Relaxed structures: amorphous SiO2/HfO2 with an oxide layer of 75% Ti and 25% B

Each slab has the added oxide between SiO2 below and HfO2 above. Learned potentials melted, quenched and relaxed it. DFT then relaxed only its middle, for up to 12 steps.

A slab (B2Hf24O111Si24Ti6), relaxed in r2SCAN:
167
Lattice="10.5 0 0 0 10.5 0 0 0 29" pbc="T T F"
O 4.412 6.795 5.331
O 7.144 5.593 5.432
O 6.762 8.245 5.471
O 9.366 8.758 5.479
O 7.743 0.365 5.665
O 1.712 7.989 5.661
Si 6.051 6.814 5.846
O 9.973 4.476 5.913
O 1.966 5.513 5.867
Si 2.872 6.86 6.052
Si 7.913 9.271 6.06
O 7.751 3.126 6.21
Si 8.308 4.665 6.236
O 5.55 1.588 6.341
Si 0.274 8.526 6.299
Si 7.18 1.645 6.54
Si 0.908 4.649 6.773
O 0.64 10.018 6.79
O 3.124 0.401 6.891
O 1.903 3.441 7.296
Si 4.538 0.977 7.459
O 5.881 6.712 7.458
O 10.245 7.582 7.499
O 8.402 5.485 7.633
O 3.268 7.054 7.629
O 7.734 9.245 7.708
Si 1.796 0.036 7.761
O 4.245 4.676 7.834
O 7.498 1.3 8.118
O 0.429 5.288 8.205
Si 4.544 6.226 8.216
Si 3.195 3.532 8.308
Si 9.655 6.299 8.284
O 5.365 10.351 8.309
O 4.045 2.17 8.416
O 1.057 1.199 8.656
Si 6.973 10.341 8.667
O 2.264 9.379 8.807
O 2.477 3.348 9.766
O 4.526 6.457 9.805
O 9.622 6.696 9.843
Si 1.812 1.855 10.024
O 1.866 6.498 10.246
O 7.146 10.182 10.242
Si 2.3 9.565 10.448
O 2.751 0.629 10.589
Si 0.364 6.161 10.762
O 0.125 4.592 10.948
Si 3.34 6.845 10.859
O 3.338 8.471 11.061
O 0.867 2.173 11.285
O 0.878 9.4 11.313
O 5.408 1.355 11.527
Si 6.815 0.547 11.576
O 7.967 1.67 11.784
Si 0.553 3.549 12.09
O 3.618 5.98 12.198
O 0.256 6.842 12.206
O 4.014 3.035 12.433
B 4.824 1.952 12.618
O 9.751 3.154 12.947
Si 0.497 9.727 12.879
O 6.866 10.093 12.859
O 9.981 0.457 12.968
Si 8.999 1.742 13.006
O 1.613 4.179 13.143
Ti 3.572 4.546 13.355
O 8.391 6.779 13.506
Si 9.989 6.965 13.594
O 1.921 10.011 13.583
O 5.065 1.511 13.91
O 10.301 8.58 13.934
O 5.377 4.67 14.1
O 8.298 1.757 14.495
O 4.65 9.428 14.456
Ti 6.271 10.25 14.601
O 0.102 6.016 14.733
O 2.942 5.684 14.893
Ti 2.967 9.556 14.974
O 2.86 3.269 15.117
Hf 7.226 6.777 15.077
B 6.026 4.304 15.227
O 7.572 9.033 15.2
O 5.278 7.05 15.382
Hf 1.202 4.555 15.511
O 10.391 3.049 15.626
O 7.303 4.773 15.599
Si 9.313 1.86 15.806
Hf 4.187 2.04 15.78
Si 3.808 6.671 15.82
O 9.776 0.271 15.918
O 2.729 7.949 15.897
O 2.833 0.45 16.077
O 6.026 0.712 16.186
Ti 9.334 9.019 16.174
O 5.499 3.57 16.272
O 8.431 7.158 16.59
O 8.433 2.124 17.159
O 0.937 5.667 17.442
O 3.712 6.221 17.379
O 0.306 8.694 17.413
O 3.534 2.128 17.698
O 0.866 1.848 17.799
Hf 7.129 3.947 17.752
O 8.413 9.339 17.77
O 6.442 5.931 17.883
O 5.96 9.062 17.886
Hf 7.051 0.44 18.037
Hf 2.097 7.502 18.017
O 2.873 9.38 18.117
Ti 2.318 0.72 18.162
O 6.21 2.256 18.284
Ti 7.28 7.601 18.281
O 8.934 4.143 18.68
Hf 10.064 2.253 19.166
Hf 10.277 5.594 19.189
O 8.835 0.611 19.335
Hf 4.78 5.801 19.27
O 8.808 7.351 19.296
Hf 9.942 9.28 19.263
Hf 4.562 2.518 19.417
O 3.617 4.221 19.436
Hf 4.554 9.273 19.393
O 3.524 7.437 19.541
O 3.541 0.667 19.644
O 0.887 0.276 19.677
O 6.172 4.161 19.698
O 0.847 7.441 19.662
O 6.086 0.26 19.786
O 0.711 3.942 19.794
O 6.101 7.515 19.816
O 4.952 2.219 21.416
O 10.206 2.218 21.392
O 4.951 5.719 21.415
O 10.204 5.717 21.392
O 4.95 9.218 21.416
O 10.204 9.217 21.392
O 2.233 2.211 21.601
O 7.478 2.221 21.6
O 2.232 5.713 21.599
O 7.478 5.718 21.6
O 2.233 9.214 21.601
O 7.476 9.219 21.602
Hf 1.119 0.463 21.88
Hf 6.363 0.469 21.897
Hf 1.119 3.962 21.877
Hf 6.363 3.968 21.898
Hf 1.118 7.464 21.877
Hf 6.363 7.467 21.897
Hf 3.699 2.212 22.999
Hf 8.956 2.218 22.98
Hf 3.698 5.713 22.997
Hf 8.956 5.716 22.979
Hf 3.699 9.212 22.999
Hf 8.955 9.217 22.98
O 10.246 0.467 23.348
O 10.249 3.964 23.348
O 10.248 7.468 23.346
O 2.55 0.462 23.42
O 4.994 0.466 23.372
O 7.808 0.47 23.415
O 2.551 3.963 23.415
O 4.994 3.966 23.373
O 7.809 3.969 23.416
O 2.551 7.462 23.415
O 4.994 7.464 23.372
O 7.809 7.467 23.414

A slab (B2Hf24O111Si24Ti6), relaxed in r2SCAN:
167
Lattice="10.5 0 0 0 10.5 0 0 0 29" pbc="T T F"
O 4.008 6.889 5.293
O 0.987 2.714 5.431
O 1.86 5.415 5.419
O 1.375 8.033 5.476
O 0.278 0.039 5.623
O 5.607 4.732 5.663
O 6.736 7.254 5.677
O 9.162 8.438 5.831
Si 2.464 6.873 5.889
O 5.872 1.86 6.014
Si 5.41 6.345 5.987
Si 0.933 4.253 6.052
Si 0.179 8.973 6.13
O 9.908 4.815 6.158
Si 1.073 1.298 6.282
O 6.916 9.828 6.276
O 2.594 0.757 6.503
Si 6.163 3.413 6.48
O 7.766 3.491 6.499
Si 7.649 8.38 6.468
Si 6.219 0.589 7.011
Si 8.824 4.387 7.298
O 2.664 7.051 7.509
O 1.383 4.031 7.582
O 5.21 6.527 7.585
O 4.829 0.07 7.707
O 0.377 8.959 7.728
O 0.527 1.597 7.812
Si 3.307 0.58 7.958
O 5.564 3.476 7.981
O 8.032 5.595 7.978
O 7.292 1.156 8.123
O 7.77 8.082 8.079
Si 3.836 6.4 8.436
O 9.531 3.603 8.539
O 3.392 2.081 8.581
Si 0.557 3.048 8.56
O 3.46 4.846 8.559
Si 4.21 3.451 8.844
O 2.446 10.055 8.921
Si 7.92 6.798 9.039
Si 1.058 9.246 9.178
Si 7.587 1.124 9.724
O 9.313 6.821 9.809
O 4.096 7.024 9.894
O 1.252 3.133 10.015
O 9.021 1.828 10.121
O 6.711 6.648 10.108
O 1.123 7.9 10.106
O 0.224 10.258 10.108
O 4.673 3.559 10.35
O 8.077 10.203 10.477
O 6.405 1.74 10.627
Si 9.516 0.448 10.858
Si 0.024 6.929 10.855
Si 5.346 6.891 10.938
O 0.716 5.485 11.094
Si 1.323 4.029 11.376
Si 4.405 4.142 11.8
O 5.412 8.246 11.79
O 4.774 0.341 12.046
O 2.812 4.216 11.999
O 5.08 5.617 11.953
Si 5.81 1.57 12.124
O 9.847 7.394 12.252
O 9.889 0.755 12.391
O 0.523 3.171 12.473
O 5.129 2.97 12.698
Si 4.719 9.363 12.733
O 3.197 9.006 13.05
O 6.965 1.272 13.246
Si 0.411 1.749 13.21
O 1.768 0.896 13.453
O 7.547 7.351 13.837
Ti 9.353 7.907 13.95
O 0.555 8.743 13.987
O 5.683 9.493 14.075
O 6.876 4.463 14.21
Ti 1.944 9.736 14.248
Ti 7.028 0.049 14.704
O 10.302 2.077 14.668
Ti 6.589 6.17 14.775
O 8.695 9.745 14.808
Ti 6.476 2.856 15.029
O 5.124 1.476 15.129
O 4.922 6.67 15.332
O 9.604 6.817 15.415
O 3.392 9.239 15.57
O 7.79 1.608 15.657
Hf 9.749 0.748 15.918
O 1.009 10.306 16.002
Ti 3.59 7.519 16.329
Hf 4.51 0.193 16.424
O 2.258 6.341 16.473
O 7.495 6.267 16.457
B 8.894 6.28 16.46
O 6.098 3.588 16.556
O 6.475 10.039 16.701
O 9.6 5.767 17.509
O 3.085 0.749 17.67
O 10.266 1.094 17.837
O 4.75 7.964 17.752
B 6.699 0.268 17.894
O 2.384 8.434 17.866
O 10.382 8.466 18.03
O 5.663 1.211 18.072
Hf 1.08 6.706 18.065
Hf 1.265 10.107 18.147
Hf 6.124 6.576 18.448
Hf 6.249 3.446 18.549
O 4.653 4.853 18.456
O 7.756 0.129 18.707
O 8.214 2.907 18.661
O 1.075 4.8 18.781
O 7.45 7.919 18.831
O 7.337 5.106 19.139
Hf 9.43 4.665 19.361
Hf 9.19 1.387 19.547
Hf 3.847 1.193 19.611
Hf 3.675 8.382 19.614
Hf 9.123 8.379 19.588
O 2.623 2.756 19.694
Hf 3.006 4.652 19.663
O 2.431 6.691 19.671
O 2.419 10.107 19.824
O 10.03 6.603 19.997
O 10.206 10.111 20.027
O 5.237 2.787 20.112
O 10.251 2.995 20.135
O 5.119 6.859 20.116
O 4.973 9.962 20.076
O 3.823 1.283 21.722
O 9.074 1.286 21.71
O 3.823 4.782 21.722
O 9.077 4.788 21.707
O 3.82 8.29 21.722
O 9.073 8.297 21.708
O 1.105 1.287 21.913
O 6.351 1.284 21.916
O 1.106 4.784 21.91
O 6.351 4.787 21.908
O 1.103 8.289 21.915
O 6.349 8.287 21.909
Hf 5.238 3.035 22.202
Hf 10.491 3.035 22.193
Hf 5.237 6.536 22.203
Hf 10.493 6.536 22.191
Hf 5.235 10.036 22.205
Hf 10.489 10.039 22.195
Hf 2.575 1.284 23.308
Hf 7.829 1.285 23.298
Hf 2.574 4.782 23.306
Hf 7.828 4.787 23.293
Hf 2.573 8.285 23.308
Hf 7.826 8.287 23.294
O 1.427 3.036 23.729
O 3.872 3.031 23.678
O 6.682 3.039 23.724
O 9.122 3.037 23.664
O 1.43 6.533 23.724
O 3.872 6.534 23.678
O 6.683 6.538 23.722
O 9.124 6.539 23.661
O 1.427 10.037 23.729
O 3.871 10.035 23.683
O 6.681 10.034 23.727
O 9.123 10.039 23.671

A slab (B2Hf24O111Si24Ti6), relaxed in r2SCAN:
167
Lattice="10.5 0 0 0 10.5 0 0 0 29" pbc="T T F"
O 7.545 0.778 5.274
O 10.329 0.141 5.39
O 1.851 8.677 5.502
O 4.796 1.503 5.618
O 2.401 5.958 5.72
O 2.276 0.732 5.768
O 6.737 3.185 5.786
Si 8.825 0.057 6.002
Si 6.364 1.635 6.031
O 4.416 7.71 6.003
O 8.548 8.969 5.997
Si 1.202 10.078 6.095
O 6.147 5.694 6.198
Si 2.773 7.508 6.155
O 2.776 3.269 6.278
Si 3.366 1.736 6.385
O 0.393 4.509 6.734
Si 2.027 4.667 6.688
Si 6.69 4.343 6.898
O 9.346 6.672 6.939
Si 5.548 6.995 6.959
Si 8.456 7.984 7.263
O 8.212 4.478 7.441
O 8.913 0.657 7.535
Si 9.656 5.201 7.549
O 6.854 7.806 7.471
O 6.475 1.238 7.613
O 0.888 9.844 7.686
O 2.497 7.604 7.755
O 3.584 1.217 7.9
O 5.593 3.934 8.041
O 2.55 5.073 8.176
O 4.798 6.534 8.32
Si 7.773 1.135 8.597
O 9.142 8.653 8.568
Si 3.217 6.475 8.666
Si 0.05 9.358 8.988
O 10.115 5.268 9.097
Si 3.933 0.98 9.427
O 8.3 2.381 9.412
O 0.644 2.869 9.438
O 7.326 0.055 9.725
Si 5.396 3.698 9.687
O 4.732 10.086 9.654
O 10.418 0.289 9.801
O 4.873 2.188 9.939
O 2.489 0.956 10.138
O 0.698 8.399 10.123
Si 0.958 1.469 10.206
Si 0.053 4.19 10.211
O 6.595 8.04 10.245
O 3.103 6.816 10.25
Si 6.148 9.632 10.306
O 4.362 4.687 10.41
O 6.708 3.882 10.628
Si 8.017 2.982 10.902
O 9.283 3.919 11.182
O 1.151 4.834 11.159
Si 3.946 5.938 11.352
O 0.715 1.879 11.75
Si 0.611 8.531 11.741
Si 6.297 7.871 11.871
O 5.169 6.747 12.021
O 5.961 9.505 11.957
O 7.901 1.867 12.079
O 9.587 8.867 12.26
O 1.521 9.717 12.344
O 1.038 7.165 12.436
Si 1.423 5.595 12.546
O 3.042 5.507 12.623
O 7.484 7.515 12.915
Ti 1.129 0.808 13.112
Si 8.668 8.445 13.524
Ti 8.329 1.166 13.724
O 0.553 5.117 13.805
O 2.538 1.468 13.948
O 10.054 0.98 14.01
O 7.995 9.793 14.23
O 9.479 7.817 14.795
O 7.884 2.436 14.887
O 4.191 8.865 15.013
B 3.068 1.395 15.204
O 4.306 2.019 15.279
Hf 0.189 6.196 15.424
O 2.057 5.88 15.937
O 6.157 4.363 16.003
O 9.272 4.99 16.166
O 6.265 7.164 16.237
O 2.413 0.86 16.25
Ti 7.893 3.553 16.33
Ti 8.242 9.413 16.314
Ti 4.966 8.53 16.398
Ti 4.991 2.971 16.6
O 6.494 9.909 16.696
O 9.088 0.36 16.838
O 6.593 2.371 17.366
O 9.024 2.752 17.604
Hf 5.825 5.839 17.561
O 4.062 7.014 17.606
O 8.432 8.251 17.637
O 4.138 4.318 17.737
O 0.411 6.638 17.67
O 1.027 9.21 17.826
O 4.34 1.7 17.919
Hf 2.368 5.655 17.85
B 9.25 1.258 17.986
O 4.187 9.608 18.007
Hf 2.241 0.189 18.128
O 0.896 4.165 18.063
O 7.586 4.778 18.129
Hf 9.597 5.179 18.286
Hf 5.964 0.452 18.437
O 0.117 1.249 18.544
O 8.121 1.037 18.923
O 6.051 7.018 19.23
Hf 0.587 8.108 19.37
Hf 7.513 2.982 19.458
O 2.373 6.934 19.464
Hf 4.105 8.116 19.46
O 2.478 1.656 19.571
Hf 0.864 2.836 19.567
Hf 4.188 2.982 19.57
Hf 7.848 8.065 19.56
O 9.327 6.668 19.651
O 5.879 1.739 19.948
O 9.456 3.871 19.948
O 5.852 4.207 19.943
O 6.058 9.463 19.877
O 2.533 4.184 19.986
O 9.475 9.264 20.013
O 2.475 9.424 19.961
O 0.705 2.984 21.63
O 4.207 2.983 21.627
O 7.709 2.985 21.625
O 0.698 8.235 21.623
O 4.207 8.233 21.623
O 7.718 8.235 21.623
O 0.706 0.262 21.817
O 4.207 0.259 21.818
O 7.709 0.262 21.814
O 0.704 5.51 21.819
O 4.205 5.508 21.82
O 7.706 5.511 21.814
Hf 2.453 4.394 22.113
Hf 5.956 4.395 22.109
Hf 9.454 4.393 22.11
Hf 2.454 9.648 22.106
Hf 5.959 9.646 22.104
Hf 9.457 9.643 22.108
Hf 0.706 1.728 23.212
Hf 4.207 1.73 23.209
Hf 7.709 1.729 23.208
Hf 0.703 6.982 23.207
Hf 4.206 6.981 23.206
Hf 7.708 6.981 23.205
O 2.456 0.582 23.633
O 5.958 0.582 23.632
O 9.456 0.578 23.635
O 2.456 3.024 23.585
O 5.958 3.023 23.58
O 9.452 3.021 23.584
O 2.454 5.835 23.634
O 5.956 5.833 23.633
O 9.453 5.829 23.635
O 2.452 8.274 23.574
O 5.959 8.274 23.574
O 9.457 8.273 23.585

A slab (B2Hf24O111Si24Ti6), relaxed in r2SCAN:
167
Lattice="10.5 0 0 0 10.5 0 0 0 29" pbc="T T F"
O 3.939 5.173 5.393
O 6.318 6.711 5.37
O 8.316 8.392 5.549
O 1.421 1.264 5.624
O 9.181 1.003 5.69
O 1.202 4.577 5.689
O 3.978 0.631 5.825
O 0.269 9.429 5.825
O 8.992 4.563 5.887
O 10.44 6.802 5.896
O 5.67 9.144 5.857
O 6.534 1.057 6.049
Si 5.37 5.598 6.062
Si 6.825 8.054 6.132
Si 0.126 0.5 6.208
O 6.305 4.277 6.218
Si 2.709 4.539 6.281
Si 9.786 8.22 6.255
Si 10.389 5.257 6.369
Si 5.329 0.082 6.499
Si 2.78 1.459 6.493
O 3.137 3.019 6.578
Si 7.97 1.132 6.772
Si 7.769 4.099 6.877
O 8.038 2.604 7.407
O 4.993 6.322 7.463
O 2.613 5.385 7.665
O 0.086 0.824 7.82
O 7.034 8.044 7.761
O 9.595 8.329 7.871
O 8.042 10.459 7.884
O 2.591 0.856 7.994
O 10.423 5.112 8.004
O 5.168 0.045 8.122
O 7.86 4.992 8.226
Si 8.206 8.943 8.449
Si 3.793 6.082 8.506
Si 1.27 0.757 8.921
Si 9.235 4.966 9.096
O 3.294 7.425 9.227
O 4.426 5.088 9.634
O 1.145 9.807 9.624
Si 5.103 0.16 9.72
O 9.249 6.283 10.035
O 8.163 8.713 10.033
O 1.264 1.842 10.133
O 9.397 3.694 10.054
O 6.569 0.563 10.269
O 4.117 1.375 10.277
O 4.672 9.275 10.433
Si 3.7 8.011 10.693
Si 8.93 7.584 10.937
Si 4.915 5.325 11.163
Si 1.027 9.265 11.152
O 6.493 5.263 11.444
O 10.309 8.274 11.403
O 2.39 8.491 11.468
O 7.827 2.365 11.648
Si 9.072 3.363 11.609
O 4.39 6.819 11.558
Si 1.067 1.669 11.748
Si 6.978 1.013 11.775
Ti 4.149 2.231 11.862
O 4.303 4.021 11.949
O 0.873 0.103 12.081
O 10.379 2.623 12.211
O 8.065 7.155 12.228
O 8.787 4.653 12.509
O 7.79 10.366 12.529
O 5.581 1.435 12.559
O 2.371 2.229 12.618
Si 7.52 5.678 12.671
O 2.429 5.557 13.582
Ti 2.193 3.797 14.093
O 6.865 5.534 14.108
O 2.844 8.328 14.125
Ti 8.623 10.134 14.152
O 9.666 8.781 14.319
O 9.767 0.999 14.499
Si 2.834 6.77 14.616
O 0.553 3.6 14.875
B 2.562 9.357 15.023
O 6.647 7.999 15.215
O 4.259 6.39 15.273
O 9.589 6.484 15.422
O 3.086 3.438 15.472
O 3.428 10.285 15.462
O 7.396 10.239 15.552
O 1.344 9.426 15.712
Ti 10.192 2.058 15.84
O 1.718 6.73 15.776
O 8.87 3.373 15.886
Hf 6.077 6.179 15.862
Ti 10.413 8.092 15.937
B 6.594 9.127 15.892
Ti 10.055 4.923 16.08
O 1.212 1.742 16.966
O 6.317 4.525 17.055
O 6.035 9.319 17.126
O 9.11 8.888 17.218
O 1.02 4.803 17.293
O 9.216 1.444 17.436
Hf 2.665 10.385 17.405
O 3.785 1.582 17.56
O 6.662 1.6 17.581
O 3.635 5.023 17.625
O 9.019 5.06 17.628
O 0.751 7.835 17.59
O 3.423 8.479 17.635
Hf 2.622 3.261 17.695
Hf 7.766 3.316 17.809
Hf 7.725 10.403 17.836
Hf 2.453 6.689 17.854
O 5.931 6.836 17.972
O 1.072 10.257 18.762
Hf 5.204 5.049 18.917
Hf 5.072 8.542 18.904
Hf 0.051 1.489 19.038
Hf 5.217 1.539 19.06
Hf 10.423 5.024 19.119
Hf 10.16 8.5 19.053
O 1.194 3.152 19.192
O 6.399 3.398 19.333
O 3.881 3.265 19.432
O 1.331 6.422 19.439
O 6.4 10.205 19.35
O 3.857 10.309 19.357
O 9.118 3.194 19.453
O 3.983 6.778 19.522
O 9.186 6.797 19.541
O 9.076 10.293 19.483
O 5.032 1.501 21.149
O 10.282 1.5 21.147
O 5.033 5.006 21.149
O 10.283 5.01 21.145
O 5.033 8.507 21.148
O 10.284 8.508 21.146
O 2.505 1.51 21.342
O 7.754 1.511 21.342
O 2.506 5.01 21.343
O 7.754 5.01 21.341
O 2.505 8.509 21.342
O 7.756 8.508 21.342
Hf 3.619 3.26 21.635
Hf 8.868 3.261 21.631
Hf 3.62 6.761 21.632
Hf 8.871 6.76 21.63
Hf 3.621 10.26 21.632
Hf 8.871 10.26 21.63
Hf 1.035 1.507 22.731
Hf 6.285 1.507 22.733
Hf 1.034 5.009 22.731
Hf 6.285 5.009 22.733
Hf 1.034 8.508 22.731
Hf 6.287 8.508 22.732
O 4.992 3.259 23.106
O 10.242 3.261 23.101
O 4.992 6.763 23.105
O 10.241 6.761 23.103
O 4.992 10.26 23.105
O 10.241 10.26 23.103
O 2.182 3.259 23.159
O 7.433 3.261 23.159
O 2.182 6.759 23.156
O 7.434 6.758 23.157
O 2.182 10.259 23.155
O 7.433 10.259 23.155

A slab (B2Hf24O111Si24Ti6), relaxed in r2SCAN:
167
Lattice="10.5 0 0 0 10.5 0 0 0 29" pbc="T T F"
O 1.486 5.811 5.218
O 1.448 0.438 5.511
O 2.027 2.975 5.473
O 0.643 8.482 5.574
O 9.312 0.175 5.892
O 3.98 1.221 5.889
Si 1.259 4.335 5.931
O 10.128 4.132 5.97
O 6.756 0.891 6.054
Si 1.515 7.2 6.127
O 5.111 9.277 6.135
Si 0.287 9.986 6.133
Si 2.407 1.551 6.207
O 3.102 7.544 6.34
Si 5.26 0.381 6.46
Si 8.188 0.898 6.866
Si 4.492 8.036 7.018
O 7.865 5.227 7.147
O 8.543 2.497 7.193
Si 9.067 4.085 7.226
O 5.612 6.841 7.214
O 1.867 4.511 7.434
O 0.76 6.857 7.533
O 2.063 1.444 7.837
O 0.387 9.993 7.756
Si 6.961 6.324 8.012
O 5.217 0.581 8.06
O 8.077 10.421 8.211
Si 0.943 5.465 8.354
O 7.754 7.709 8.445
O 10.018 4.666 8.477
O 4.125 8.691 8.475
Si 0.948 0.635 8.758
Si 7.71 9.154 9.171
Si 4.861 9.972 9.168
O 0.044 1.867 9.438
O 6.827 5.432 9.395
O 1.497 5.853 9.787
O 6.221 9.366 9.755
O 1.461 10.169 9.957
O 3.995 0.184 10.279
O 8.325 3.248 10.446
O 5.577 3.456 10.487
O 8.676 9.144 10.46
Si 7.006 4.281 10.552
Si 9.706 2.349 10.818
O 2.853 7.95 10.852
O 3.621 5.243 11.004
Si 2.437 6.349 10.998
Si 1.858 9.222 11.197
O 3.216 2.516 11.309
Si 4.254 3.789 11.392
O 9.581 0.872 11.477
Si 3.61 0.969 11.613
Si 8.608 10.141 11.742
O 7.161 0.371 11.824
O 0.574 8.482 11.851
O 6.961 5.054 11.996
O 10.488 3.112 12.058
O 1.522 6.318 12.338
O 2.48 10.417 12.251
O 4.848 1.012 12.611
B 0.565 7.276 12.561
O 5.683 8.956 12.843
Si 6.079 0.022 12.944
O 4.757 3.942 12.923
O 8.817 9.386 13.148
Si 5.937 5.018 13.289
O 10.062 6.976 13.429
O 5.161 6.434 13.535
Si 10.283 2.699 13.673
O 8.73 2.295 13.825
O 0.786 1.44 14.08
Si 5.652 7.881 14.08
O 1.693 8.805 14.206
Ti 8.894 8.036 14.348
O 6.564 0.442 14.447
Ti 1.947 0.095 14.531
O 6.704 4.425 14.559
O 7.161 7.587 14.594
O 0.082 3.923 14.758
O 3.634 0.795 14.939
Hf 7.138 2.544 14.968
O 4.793 8.64 15.221
B 3.923 1.962 15.692
O 9.867 8.768 15.69
O 5.281 2.082 15.914
Ti 1.058 8.246 15.854
O 9.103 6.193 16.108
O 1.416 6.377 16.131
Hf 5.428 10.302 16.135
Ti 10.489 5.057 16.196
O 2.962 2.674 16.269
O 1.845 9.954 16.291
O 8.085 2.648 16.59
O 6.896 9.337 16.938
O 4.273 0.343 17.764
O 1.268 4.52 17.786
O 9.346 4.553 17.864
O 1.185 8.124 17.903
O 9.317 0.6 17.979
O 6.794 4.474 18.041
Hf 8.053 6.162 18.004
O 3.729 7.997 17.998
O 3.81 4.693 18.063
O 1.627 1.111 18.233
O 6.834 1.11 18.212
Hf 2.513 2.933 18.214
Hf 2.476 6.316 18.199
O 8.776 8.088 18.205
Hf 2.467 9.778 18.318
Ti 7.685 2.816 18.388
Ti 7.932 9.935 18.353
O 6.279 6.57 19.109
Hf 5.252 4.651 19.427
Hf 5.26 0.982 19.518
Hf 10.497 1.027 19.517
Hf 10.457 4.533 19.547
Hf 10.306 8.092 19.524
O 1.059 6.303 19.643
Hf 5.04 8.076 19.556
O 6.338 9.635 19.607
O 3.781 2.619 19.784
O 6.245 2.848 19.756
O 8.979 2.771 19.84
O 1.04 2.886 19.777
O 1.031 9.737 19.803
O 8.981 6.164 19.889
O 3.794 6.313 19.99
O 3.752 9.803 20.007
O 9.015 9.78 20.052
O 4.891 1.014 21.627
O 10.138 1.024 21.615
O 4.895 4.517 21.624
O 10.139 4.521 21.618
O 4.895 8.009 21.63
O 10.142 8.018 21.619
O 2.364 1.009 21.81
O 7.61 1.024 21.818
O 2.364 4.509 21.812
O 7.612 4.526 21.823
O 2.368 8.008 21.817
O 7.613 8.021 21.822
Hf 3.48 2.761 22.104
Hf 8.726 2.773 22.103
Hf 3.482 6.257 22.107
Hf 8.728 6.273 22.107
Hf 3.481 9.76 22.109
Hf 8.725 9.773 22.102
Hf 0.891 1.012 23.198
Hf 6.142 1.019 23.212
Hf 0.892 4.509 23.202
Hf 6.141 4.519 23.214
Hf 0.893 8.01 23.203
Hf 6.144 8.017 23.216
O 2.04 2.758 23.625
O 4.848 2.769 23.581
O 7.291 2.77 23.634
O 10.098 2.769 23.575
O 2.037 6.256 23.626
O 4.845 6.261 23.589
O 7.29 6.273 23.64
O 10.096 6.267 23.58
O 2.036 9.759 23.626
O 4.844 9.766 23.588
O 7.287 9.77 23.631
O 10.095 9.773 23.573
